Relaxed surfaces of MnTi3 (Fm-3m)

Miller indices refer to the conventional cell with roughly a = 6.2 Å. A slab's termination, or an adsorbate's site, needn't be the most stable one. Unless it was free, the lattice is the bulk crystal's, which may come from another functional.

A (110) slab (5 Mn and 15 Ti atoms, net moment 7 μB), relaxed in r2SCAN with the first 4 atoms held:
20
Lattice="4.5373 0 0 0 6.4167 0 0 0 23.7746" pbc="T T F"
Mn 0 0 11.887
Ti 2.269 1.604 11.887
Ti 0 3.208 11.887
Ti 2.269 4.813 11.887
Ti 2.269 1.513 7.295
Ti 2.269 4.904 7.295
Ti 0 3.208 7.458
Mn 0 0 7.577
Mn 2.269 3.208 9.527
Ti 2.269 0 9.609
Ti 0 1.624 9.635
Ti 0 4.793 9.635
Ti 0 1.624 14.14
Ti 0 4.793 14.14
Ti 2.269 0 14.166
Mn 2.269 3.208 14.247
Mn 0 0 16.198
Ti 0 3.208 16.317
Ti 2.269 1.513 16.48
Ti 2.269 4.904 16.48

A (310) slab (11 Mn and 33 Ti atoms, net moment 15.6 μB), relaxed in r2SCAN with the first 12 atoms held:
44
Lattice="6.4167 0 0 0 10.1457 0 0 0 24.8457" pbc="T T F"
Ti 1.604 4.058 11.408
Ti 4.813 4.058 11.408
Ti 0 9.131 11.408
Mn 3.208 9.131 11.408
Mn 0 2.029 12.423
Ti 3.208 2.029 12.423
Ti 1.604 7.102 12.423
Ti 4.813 7.102 12.423
Ti 1.604 0 13.437
Ti 4.813 0 13.437
Ti 0 5.073 13.437
Mn 3.208 5.073 13.437
Ti 0 7.298 7.449
Ti 1.662 2.26 7.499
Ti 4.755 2.26 7.499
Mn 3.208 7.184 7.542
Ti 1.642 5.037 8.311
Ti 4.775 5.037 8.311
Ti 3.208 10.09 8.301
Mn 0 0.076 8.462
Mn 3.208 3.038 9.362
Ti 1.575 8.084 9.415
Ti 4.842 8.084 9.415
Ti 0 3.048 9.472
Ti 1.671 1.012 10.358
Ti 4.746 1.012 10.358
Mn 0 6.049 10.366
Ti 3.208 6.057 10.401
Ti 3.208 8.147 14.445
Ti 1.671 3.046 14.488
Ti 4.746 3.046 14.488
Mn 0 8.155 14.479
Ti 0 1.011 15.374
Ti 1.575 6.12 15.431
Ti 4.842 6.12 15.431
Mn 3.208 1.021 15.483
Mn 0 3.982 16.383
Ti 3.208 4.114 16.544
Ti 1.642 9.167 16.535
Ti 4.775 9.167 16.535
Ti 1.662 1.799 17.347
Ti 4.755 1.799 17.347
Mn 3.208 7.02 17.304
Ti 0 6.906 17.397

A (311) slab (12 Mn and 36 Ti atoms, net moment 15.7 μB), relaxed in r2SCAN with the first 18 atoms held:
48
Lattice="4.5373 0 0 0 15.0486 0 0 0 26.3083" pbc="T T F"
Ti 2.269 2.052 11.219
Ti 0 9.576 11.219
Ti 0 6.84 11.703
Ti 2.269 14.365 11.703
Mn 0 4.104 12.187
Mn 2.269 11.628 12.187
Ti 0 1.368 12.67
Ti 2.269 8.892 12.67
Ti 2.269 6.156 13.154
Ti 0 13.681 13.154
Ti 2.269 3.42 13.638
Ti 0 10.944 13.638
Mn 2.269 0.684 14.122
Mn 0 8.208 14.122
Ti 0 5.472 14.605
Ti 2.269 12.996 14.605
Ti 0 2.736 15.089
Ti 2.269 10.26 15.089
Ti 0 3.74 7.233
Ti 2.269 6.302 8.048
Ti 0 14.28 8.118
Mn 0 11.155 8.479
Mn 2.269 3.632 8.591
Ti 2.269 0.868 8.775
Ti 0 8.229 8.854
Ti 0 5.436 9.319
Ti 2.269 13.007 9.321
Ti 0 2.573 9.632
Ti 2.269 10.044 9.606
Mn 2.269 7.469 10.284
Mn 0 0.007 10.366
Ti 0 12.344 10.738
Ti 2.269 4.818 10.793
Ti 0 15.019 15.516
Ti 2.269 7.493 15.57
Mn 2.269 4.781 15.942
Mn 0 12.368 16.024
Ti 2.269 2.216 16.676
Ti 0 9.792 16.703
Ti 0 6.83 16.987
Ti 2.269 14.4 16.99
Ti 0 3.92 17.533
Ti 2.269 11.608 17.454
Mn 0 1.156 17.717
Mn 2.269 8.682 17.829
Ti 2.269 5.557 18.19
Ti 0 13.535 18.26
Ti 2.269 1.048 19.075

A (100) slab (4 Mn and 12 Ti atoms, net moment 4.5 μB), relaxed in r2SCAN with the first 8 atoms held:
16
Lattice="4.5373 0 0 0 4.5373 0 0 0 25.9293" pbc="T T F"
Ti 2.269 0 10.558
Ti 0 2.269 10.558
Mn 0 0 12.163
Ti 2.269 2.269 12.163
Ti 2.269 0 13.767
Ti 0 2.269 13.767
Ti 0 0 15.371
Mn 2.269 2.269 15.371
Ti 2.269 0 7.501
Ti 0 2.269 7.501
Ti 0 0 9.014
Mn 2.269 2.269 8.951
Ti 2.269 0 16.974
Ti 0 2.269 16.974
Mn 0 0 18.46
Ti 2.269 2.269 18.514

A (210) slab (16 Mn and 48 Ti atoms, net moment 19.6 μB), relaxed in r2SCAN with the first 20 atoms held:
64
Lattice="7.8589 0 0 -2.6196 11.7153 0 0 0 26.1786" pbc="T T F"
Ti 0 1.757 11.654
Ti 1.31 4.686 11.654
Ti 2.62 7.615 11.654
Ti 3.929 10.544 11.654
Mn 5.239 1.172 12.372
Ti 6.549 4.1 12.372
Mn 0 7.029 12.372
Ti 1.31 9.958 12.372
Ti 2.62 0.586 13.089
Ti 3.929 3.515 13.089
Ti 5.239 6.443 13.089
Ti -1.31 9.372 13.089
Ti 0 0 13.807
Mn 1.31 2.929 13.807
Ti 2.62 5.858 13.807
Mn 3.929 8.786 13.807
Ti 6.549 2.343 14.524
Ti 0 5.272 14.524
Ti 1.31 8.201 14.524
Ti 2.62 11.13 14.524
Ti 0.185 5.123 7.598
Ti 7.019 2.422 7.656
Ti 1.374 8.951 7.896
Mn 4.089 1.847 8.231
Ti 5.243 4.68 8.156
Mn -1.198 7.457 8.298
Ti 3.898 7.158 8.689
Ti 2.475 4.035 8.792
Ti 5.431 10.021 8.861
Ti 1.294 1.147 8.972
Ti 6.408 0.437 9.472
Ti 1.364 6.555 9.534
Mn 0.039 3.528 9.573
Mn 2.732 9.374 9.743
Ti 1.084 11.581 10.062
Ti 5.346 2.924 10.205
Ti -1.263 5.791 10.228
Ti -0.047 8.936 10.191
Mn 3.915 5.276 10.875
Ti 5.225 8.17 10.921
Ti 2.684 2.348 10.976
Mn -1.38 11.147 11.002
Ti 3.865 1.753 15.202
Mn 5.309 4.668 15.176
Ti -1.296 7.646 15.258
Mn 0.015 10.54 15.304
Ti 1.203 1.177 15.974
Ti 3.976 6.88 15.988
Ti 5.193 10.025 15.951
Ti 2.845 4.235 16.117
Mn 1.198 6.442 16.435
Mn 6.51 0.573 16.606
Ti 2.565 9.261 16.645
Ti 0.141 3.663 16.707
Ti 5.255 2.953 17.206
Ti 6.358 5.794 17.318
Ti 4.074 0.066 17.387
Ti 0.032 8.658 17.49
Mn 2.46 2.253 17.947
Mn 5.127 8.359 17.881
Ti -1.314 11.135 18.022
Ti 2.556 6.865 18.282
Ti 7.389 1.679 18.523
Ti 3.744 10.693 18.58

A (331) slab (14 Mn and 42 Ti atoms, net moment 18 μB), relaxed in r2SCAN with the first 22 atoms held:
56
Lattice="9.0746 0 0 2.2687 9.8888 0 0 0 25.0047" pbc="T T F"
Ti 2.269 8.848 10.662
Ti 6.806 8.848 10.662
Mn 4.537 7.287 11.03
Mn 9.075 7.287 11.03
Ti 2.269 5.725 11.398
Ti 6.806 5.725 11.398
Ti 4.537 4.164 11.766
Ti 9.075 4.164 11.766
Ti 2.269 2.602 12.134
Ti 6.806 2.602 12.134
Mn 4.537 1.041 12.502
Mn 9.075 1.041 12.502
Ti 4.537 9.368 12.87
Ti 9.075 9.368 12.87
Ti 2.269 7.807 13.238
Ti 6.806 7.807 13.238
Ti 4.537 6.246 13.606
Ti 9.075 6.246 13.606
Mn 2.269 4.684 13.974
Mn 6.806 4.684 13.974
Ti 4.537 3.123 14.342
Ti 9.075 3.123 14.342
Ti 4.522 3.094 7.637
Ti 2.082 1.541 7.833
Ti 6.982 1.591 7.831
Mn 4.535 0.151 8.244
Ti 9.052 8.476 8.348
Mn 2.262 9.807 8.349
Ti 4.564 8.412 8.44
Ti 2.178 6.798 8.886
Ti 6.888 6.771 8.89
Ti 9.075 5.002 9.089
Ti 4.534 5.301 9.259
Mn 2.331 3.658 9.621
Mn 6.744 3.666 9.622
Ti 9.073 2.173 9.745
Ti 4.54 2.115 9.972
Ti 2.264 0.539 10.319
Ti 6.809 0.532 10.308
Ti 2.274 1.543 14.686
Ti 6.803 1.549 14.696
Ti 2.266 9.855 15.033
Ti 6.808 9.798 15.26
Mn 4.475 8.313 15.383
Mn 9.137 8.304 15.382
Ti 2.271 6.67 15.746
Ti 6.806 6.969 15.916
Ti 4.628 5.172 16.119
Ti 8.992 5.2 16.115
Ti 2.242 3.559 16.564
Mn 4.544 2.164 16.655
Ti 6.829 3.495 16.657
Mn 9.077 1.931 16.76
Ti 2.455 0.54 17.172
Ti 6.63 0.491 17.173
Ti 2.284 8.876 17.368
